Relaxed structures: amorphous Fe66B18Nb16

A learned potential made each cell by melting and quenching, and DFT then relaxed it at 0 K.

A cell of the glass, with its volume free (18 B, 66 Fe and 16 Nb atoms), relaxed in r2SCAN:
100
Lattice="10.5579 0 0 0 10.5579 0 0 0 10.5579" pbc="T T T"
Fe 1.921 3.408 0.046
Nb 5.866 5.617 0.023
Fe 6.329 9.546 0.139
Fe 8.419 0.652 0.346
Fe 6.948 2.981 0.4
Fe 4.419 3.462 0.411
Nb 0.861 0.71 0.623
Fe 5.247 1.058 0.638
Fe 8.541 5.314 0.782
Fe 3.409 10.097 0.788
B 6.04 7.719 0.878
Nb 2.721 5.747 1.096
Fe 1.509 8.643 1.109
Fe 10.245 7.106 1.27
Fe 3.019 1.881 1.719
B 0.844 2.686 1.839
Fe 0.063 4.551 1.8
B 4.899 6.871 1.828
Fe 7.91 8.881 1.868
Fe 5.16 9.017 2.165
Nb 7.025 0.692 2.42
Fe 9.475 1.796 2.411
Fe 10.199 9.903 2.435
Fe 7.076 6.641 2.526
Fe 4.953 4.95 2.562
Fe 5.487 2.699 2.695
Fe 2.315 3.92 2.729
Nb 7.817 3.956 2.73
B 9.242 5.873 2.7
Fe 3.097 7.673 2.66
Fe 2.285 9.912 2.967
Fe 4.486 0.534 3.059
B 0.961 8.32 3.206
Fe 1.386 1.415 3.462
Fe 9.335 7.876 3.555
Nb 0.948 6.08 3.694
B 4.197 9.238 4.009
Fe 5.091 7.296 4.117
Fe 6.599 9.147 4.23
Nb 10.486 3.454 4.331
Fe 8.623 10.337 4.26
B 10.098 1.213 4.417
Fe 3.379 5.552 4.408
Fe 8.08 2.079 4.493
Nb 3.701 2.839 4.536
B 7.247 7.22 4.486
Fe 8.662 5.8 4.675
Fe 6.054 5.198 4.89
Fe 3.136 0.228 5.014
Fe 5.842 0.939 5.03
Fe 2.651 8.189 4.971
Nb 0.452 9.711 5.167
Fe 0.127 7.139 5.685
Fe 8.681 8.319 5.799
Fe 1.295 1.604 5.907
B 10.214 5.089 5.96
Fe 8.184 3.921 6.123
B 4.25 4.644 6.092
B 2.172 6.516 6.08
B 7.368 1.777 6.311
Nb 1.96 4.182 6.312
Nb 4.913 9.305 6.312
Fe 4.298 6.626 6.427
Fe 6.639 7.367 6.43
Fe 9.5 1.48 6.486
Fe 7.658 10.332 6.513
Nb 5.605 3.063 6.718
B 1.547 8.055 6.712
Fe 3.697 1.37 7.069
Fe 8.831 6.17 7.12
Fe 2.336 9.979 7.102
B 5.888 0.799 7.308
B 0.476 0.239 7.363
Fe 10.101 3.746 7.644
Fe 6.182 5.345 7.58
Fe 0.828 6.034 7.737
Fe 10.485 8.734 7.806
Fe 3.017 7.757 8.058
Fe 8.119 8.538 8.261
Fe 1.15 1.973 8.367
Nb 7.778 2.286 8.474
B 1.446 4.059 8.627
Nb 3.686 4.981 8.635
B 7.382 6.644 8.599
Fe 5.518 7.675 8.644
Fe 9.648 0.381 8.839
Fe 7.124 10.508 8.833
Nb 4.454 10.033 8.935
Fe 5.277 1.954 9.043
B 5.897 3.861 9.059
Fe 8.086 4.694 9.077
Fe 9.556 6.79 9.247
Fe 1.72 9.705 9.374
Fe 3.058 1.502 9.704
Fe 1.369 7.336 9.775
Fe 0.413 5.169 10.051
Fe 9.759 9.08 10.424
Nb 9.75 2.969 10.531
Fe 7.741 7.435 10.483
Fe 3.899 7.823 10.545

A cell of the glass, with its volume free (18 B, 66 Fe and 16 Nb atoms), relaxed in r2SCAN:
100
Lattice="10.5213 0 0 0 10.5213 0 0 0 10.5213" pbc="T T T"
Fe 9.296 5.244 0.064
Fe 5.626 10.127 0.13
Fe 3.081 6.136 0.505
Fe 6.44 7.93 0.602
Fe 4.355 3.874 0.664
B 10.491 9.946 0.813
Fe 7.172 5.661 0.874
Nb 1.677 8.379 1.046
Fe 3.451 10.288 0.999
Fe 5.778 1.775 1.157
B 10.417 2.435 1.22
Fe 0.866 5.843 1.361
Nb 9.357 7.767 1.391
B 7.197 0.409 1.529
Fe 8.312 3.512 1.636
Fe 2.03 3.695 1.65
Fe 4.314 8.056 1.632
B 10.373 4.096 1.72
Fe 9.262 0.779 1.791
Fe 1.342 0.871 1.871
Fe 5.125 5.862 2.087
Fe 3.642 1.766 2.22
Fe 6.003 3.702 2.465
Fe 8.002 9.604 2.846
B 7.203 5.304 2.934
Fe 9.354 5.568 2.932
Fe 2.875 6.371 2.941
Fe 7.041 7.307 2.936
Nb 5.435 10 2.929
Fe 0.099 9.708 3.036
B 5.429 1.818 3.238
Fe 7.511 1.592 3.28
B 2.083 2.366 3.431
Fe 0.792 7.397 3.418
Fe 2.711 9.402 3.45
Nb 10.217 2.526 3.547
Fe 3.747 3.833 3.493
Fe 1.1 4.801 3.601
Fe 7.924 3.837 4.069
Fe 4.646 7.539 4.05
Fe 9.164 8.072 4.314
Fe 1.302 0.8 4.722
Nb 3.859 1.306 4.855
Fe 5.973 2.813 4.852
Fe 6.807 8.532 4.9
Fe 9.346 0.197 4.978
Nb 5.732 5.319 4.951
Fe 8.202 6.025 5.119
Fe 1.928 3.36 5.282
Fe 3.069 5.522 5.363
Fe 2.494 7.741 5.35
Fe 0.325 6.34 5.481
Fe 0.565 9.068 5.513
Fe 4.565 9.335 5.512
B 4.141 3.577 5.643
Fe 9.781 4.203 5.601
Nb 6.789 0.331 5.735
Fe 8.311 2.288 5.729
B 2.542 9.93 5.675
B 7.625 4.135 6.151
Fe 0.213 2.175 6.411
B 9.251 7.427 6.465
Fe 4.687 7.105 6.693
Fe 7.197 7.387 6.831
B 9.01 0.917 6.991
Fe 4.672 0.499 7.173
Fe 5.831 2.903 7.203
Fe 8.816 9.351 7.244
Fe 4.077 4.78 7.341
Fe 3.042 8.887 7.365
Nb 2.996 2.381 7.465
Nb 1.084 4.672 7.471
Fe 6.665 5.217 7.543
Fe 9.128 5.572 7.514
Fe 0.48 7.755 7.557
Nb 0.946 0.165 7.773
Fe 7.166 0.952 8.227
Nb 8.941 3.074 8.243
Fe 2.735 6.696 8.279
Nb 5.924 9.047 8.257
B 0.825 2.503 8.518
B 9.224 0.503 8.627
B 4.434 3.559 9.048
Nb 8.398 7.325 9.092
B 1.867 8.735 9.109
Fe 3.38 10.384 9.114
B 7.697 5.131 9.293
Fe 5.079 1.571 9.371
Fe 2.602 4.51 9.453
Nb 5.219 5.976 9.506
Fe 10.372 9.113 9.467
Fe 0.641 6.596 9.637
Fe 3.976 8.229 9.77
Fe 6.517 3.545 9.859
Fe 10.419 1.209 10.111
Nb 2.477 1.977 10.211
Fe 0.372 3.701 10.178
Nb 8.155 9.781 10.242
B 1.466 10.314 10.242
Fe 7.968 1.775 10.507

A cell of the glass, with its volume free (18 B, 66 Fe and 16 Nb atoms), relaxed in r2SCAN:
100
Lattice="10.518 0 0 0 10.518 0 0 0 10.518" pbc="T T T"
Fe 5.24 5.479 0.196
Nb 9.533 5.945 0.449
Fe 4.403 7.733 0.4
B 3.357 9.54 0.395
B 9.042 2.88 0.634
Fe 0.318 1.501 0.655
Fe 2.31 2.806 0.746
Fe 8.594 0.622 0.788
Fe 4.646 0.737 0.896
Fe 9.541 8.791 0.875
Fe 1.655 5.266 1.11
B 7.126 5.699 1.113
Nb 6.757 9.561 1.193
B 3.697 4.345 1.275
Nb 6.783 2.194 1.681
Fe 0.155 3.727 1.72
Fe 2.03 8.59 1.922
Fe 2.617 0.376 2.022
Fe 3.55 6.318 2.02
Fe 8.322 4.405 2.15
Fe 8.144 7.296 2.126
Fe 5.672 4.387 2.169
Fe 0.015 10.332 2.341
Fe 5.848 6.853 2.407
Fe 4.36 8.949 2.441
Fe 3.92 2.581 2.477
Fe 9.29 2.085 2.663
Nb 0.371 6.824 2.733
Fe 5.201 0.529 3.298
Fe 2.423 4.516 3.262
Fe 7.696 0.446 3.519
Nb 1.213 2.052 3.456
Fe 6.785 8.772 3.514
Fe 10.363 4.558 3.867
B 3.272 1.253 4.097
Fe 5.589 2.811 4.098
Fe 2.774 7.324 4.13
Fe 9.126 8.554 4.125
B 4.887 7.841 4.193
Fe 1.086 9.261 4.18
Fe 7.984 3.226 4.261
Nb 8.289 5.96 4.391
Fe 9.8 0.465 4.626
Fe 3.38 9.654 4.584
Nb 4.978 5.347 4.673
B 1.274 3.801 5.118
Fe 3.171 3.143 5.16
Fe 0.306 7.097 5.189
Fe 9.999 2.66 5.407
Fe 6.641 7.458 5.394
Fe 5.62 9.661 5.404
Fe 4.551 1.213 5.692
Fe 7.125 1.537 5.783
B 6.69 3.77 5.8
Fe 2.153 5.636 5.787
B 10.306 9.335 5.859
B 4.999 3.322 6.041
Fe 7.941 9.741 6.03
Nb 1.649 0.738 6.124
Fe 4.207 7.455 6.21
Nb 10.076 4.905 6.523
Fe 1.776 8.347 6.566
Fe 9.297 0.962 6.941
Nb 8.919 7.607 6.912
Fe 3.993 4.794 7.128
Fe 3.803 9.835 7.14
Nb 6.686 5.625 7.244
Fe 8.245 3.349 7.315
Fe 1.687 3.555 7.258
B 10.275 2.642 7.547
Fe 6.14 8.42 7.534
Fe 5.83 0.399 7.631
B 2.921 6.567 7.566
Fe 3.662 2.212 7.667
Fe 5.933 2.936 7.779
Fe 10.422 9.768 7.891
B 7.5 1.534 7.979
B 1.938 9.975 8.141
Fe 0.944 6.388 8.174
Fe 8.817 5.718 8.587
Fe 4.793 6.706 8.625
Fe 0.993 1.328 8.709
B 1.112 8.399 8.674
B 5.241 4.574 8.856
Fe 3.102 8.323 8.899
Nb 7.947 9.85 8.946
B 2.413 2.784 9.206
Fe 9.075 1.847 9.254
Fe 9.77 7.943 9.291
Fe 3.242 0.647 9.464
Nb 0.181 3.853 9.494
Nb 2.905 5.105 9.543
Fe 5.174 9.5 9.507
Fe 6.36 1.283 9.797
B 9.99 0.008 9.853
Nb 7.38 4.046 9.879
Nb 7.081 7.263 9.89
Fe 4.642 2.996 10.251
Fe 1.31 9.763 10.299
Fe 1.42 7.313 10.516

A cell of the glass, with its volume free (18 B, 66 Fe and 16 Nb atoms), relaxed in r2SCAN:
100
Lattice="10.5442 0 0 0 10.5442 0 0 0 10.5442" pbc="T T T"
Fe 8.503 9.045 0.218
Fe 0.834 3.879 0.432
Fe 8.35 0.849 0.535
Fe 9.334 5.276 0.539
Nb 2.541 7.619 0.477
Fe 1.993 1.461 0.617
Fe 5.311 4.571 0.687
Fe 3.293 3.438 0.756
B 2.137 5.278 0.938
Fe 7.509 6.884 0.95
Fe 5.104 7.101 0.877
B 7.359 4.695 1.034
Fe 8.815 3.089 1.131
Fe 1.17 9.755 1.241
Fe 10.205 7.679 1.33
Fe 6.151 1.243 1.358
Fe 6.184 9.317 1.381
Fe 3.613 9.906 1.395
B 9.658 10.1 1.627
Fe 0.015 1.531 1.954
Fe 3.958 1.607 2.212
B 10.326 4.104 2.22
Fe 0.871 5.898 2.35
Fe 3.373 5.722 2.445
Fe 6.821 3.314 2.518
Fe 8.391 8.607 2.632
B 6.588 7.639 2.688
Fe 1.736 3.232 2.77
Fe 5.887 5.715 2.824
B 5.106 10.506 2.834
Nb 8.535 5.635 2.918
Fe 1.896 8.204 2.982
Fe 2.108 0.387 3.23
Nb 8.231 0.779 3.213
Fe 4.498 3.739 3.221
Fe 9.152 3.157 3.618
Nb 4.436 7.966 3.604
Fe 10.459 9.902 3.566
Fe 5.688 1.722 3.946
Fe 6.513 9.573 3.963
Nb 10.245 7.406 4.245
B 2.904 4.373 4.344
Fe 3.079 2.237 4.431
Fe 0.255 4.659 4.371
B 4.309 5.548 4.369
B 7.447 2.512 4.49
Fe 0.4 1.832 4.551
B 8.529 9.325 4.612
Fe 7.353 7.422 4.704
Nb 6.52 4.543 5.101
Nb 2.286 6.412 5.249
Fe 1.84 9.233 5.195
Nb 4.433 10.511 5.251
Fe 8.867 5.556 5.712
B 5.601 8.401 5.65
Fe 9.509 0.355 5.846
Fe 8.879 3.027 5.933
Fe 1.841 3.651 5.938
B 3.725 8.333 5.908
Fe 4.824 6.551 6.101
Fe 6.755 1.504 6.173
B 0.777 7.924 6.285
Fe 9.297 8.435 6.281
Nb 4.559 2.919 6.399
Fe 7.141 9.681 6.432
Nb 2.093 1.073 6.533
B 10.502 4.534 6.469
B 3.162 9.62 7.023
Fe 0.179 2.53 7.276
Fe 3.444 4.986 7.317
Nb 7.255 6.828 7.256
B 5.596 5.084 7.371
Fe 10.374 6.605 7.435
Fe 0.49 9.689 7.495
Fe 7.097 3.749 7.551
Fe 5.019 8.749 7.607
Fe 4.557 0.679 7.766
Nb 2.493 7.535 7.906
Nb 8.546 1.403 8.138
Fe 1.27 4.739 8.09
B 6.123 2.08 8.234
Fe 8.721 9.177 8.39
Nb 9.237 4.417 8.508
B 0.868 1.114 8.585
Fe 2.515 2.709 8.785
Fe 4.824 6.521 8.823
Fe 4.893 3.744 8.948
Nb 6.553 0.037 9.332
Nb 2.509 10.211 9.261
Fe 6.907 5.416 9.542
Fe 8.951 6.975 9.453
Fe 6.684 7.985 9.539
Fe 0.364 8.387 9.568
Fe 3.041 5.206 9.725
Fe 10.234 2.354 9.79
Fe 4.589 9.026 9.911
Fe 0.733 6.098 9.965
Fe 10.366 0.05 10.055
Fe 4.446 1.558 10.114
Fe 7.029 2.901 10.093
